Relaxed structures: MoTe2 on Mo0.5W0.5Se2

In the stack, the two sheets are strained by up to about 3% to share a cell.

The stack (Mo21Se32Te26W8), relaxed in r2SCAN+rVV10:
87
Lattice="13.0019 0 0 6.5009 11.2606 0 0 0 24.6472" pbc="T T F"
Se 3.251 1.876 6.981
Se 6.501 1.876 6.982
Se 9.751 1.877 6.979
Se 13.002 1.876 6.978
Se 4.876 4.692 6.98
Se 8.126 4.693 6.979
Se 11.377 4.693 6.978
Se 14.628 4.692 6.979
Se 6.501 7.506 6.981
Se 9.752 7.506 6.982
Se 13.002 7.506 6.982
Se 16.252 7.506 6.982
Se 8.127 10.322 6.978
Se 11.376 10.322 6.98
Se 14.626 10.323 6.979
Se 17.877 10.322 6.977
W 1.627 2.819 8.661
W 4.876 2.82 8.666
W 8.126 2.822 8.664
W 11.378 2.822 8.659
Mo 3.251 5.625 8.665
Mo 6.501 5.625 8.666
Mo 9.753 5.626 8.664
Mo 13.004 5.626 8.663
W 8.125 8.449 8.663
W 11.377 8.45 8.665
W 14.626 8.452 8.665
W 17.876 8.451 8.662
Mo 6.5 11.254 8.658
Mo 9.751 11.254 8.663
Mo 13.001 11.257 8.664
Mo 16.251 11.258 8.66
Se 3.25 1.871 10.347
Se 9.755 1.88 10.341
Se 13.003 1.872 10.337
Se 11.383 4.692 10.348
Se 6.497 7.507 10.348
Se 16.25 7.509 10.349
Se 8.122 10.319 10.345
Se 14.626 10.328 10.35
Se 17.873 10.326 10.341
Se 6.502 1.878 10.35
Se 4.876 4.691 10.354
Se 8.129 4.694 10.352
Se 14.629 4.689 10.35
Se 9.751 7.505 10.351
Se 13.003 7.507 10.352
Se 11.375 10.321 10.353
Te 5.812 0.459 14.075
Te 9.307 1.321 14.081
Te 12.81 2.195 14.084
Te 3.311 3.062 14.076
Te 6.809 3.923 14.074
Te 10.306 4.791 14.077
Te 13.81 5.658 14.076
Te 4.313 6.52 14.075
Te 7.813 7.388 14.076
Te 11.312 8.256 14.073
Te 14.812 9.116 14.075
Te 18.317 9.983 14.083
Te 8.816 10.857 14.079
Mo 0.311 0.17 15.853
Mo 3.812 1.038 15.852
Mo 7.31 1.902 15.852
Mo 10.81 2.769 15.853
Mo 14.312 3.637 15.853
Mo 4.811 4.501 15.852
Mo 8.31 5.367 15.852
Mo 11.811 6.234 15.851
Mo 15.313 7.099 15.852
Mo 5.812 7.964 15.853
Mo 9.312 8.832 15.851
Mo 12.812 9.698 15.85
Mo 16.312 10.563 15.852
Te 5.811 0.459 17.625
Te 9.311 1.325 17.626
Te 12.812 2.191 17.626
Te 3.31 3.058 17.626
Te 6.811 3.923 17.625
Te 10.311 4.79 17.626
Te 13.812 5.656 17.626
Te 4.311 6.522 17.626
Te 7.811 7.389 17.626
Te 11.312 8.255 17.625
Te 14.812 9.121 17.625
Te 18.313 9.987 17.626
Te 8.812 10.853 17.626
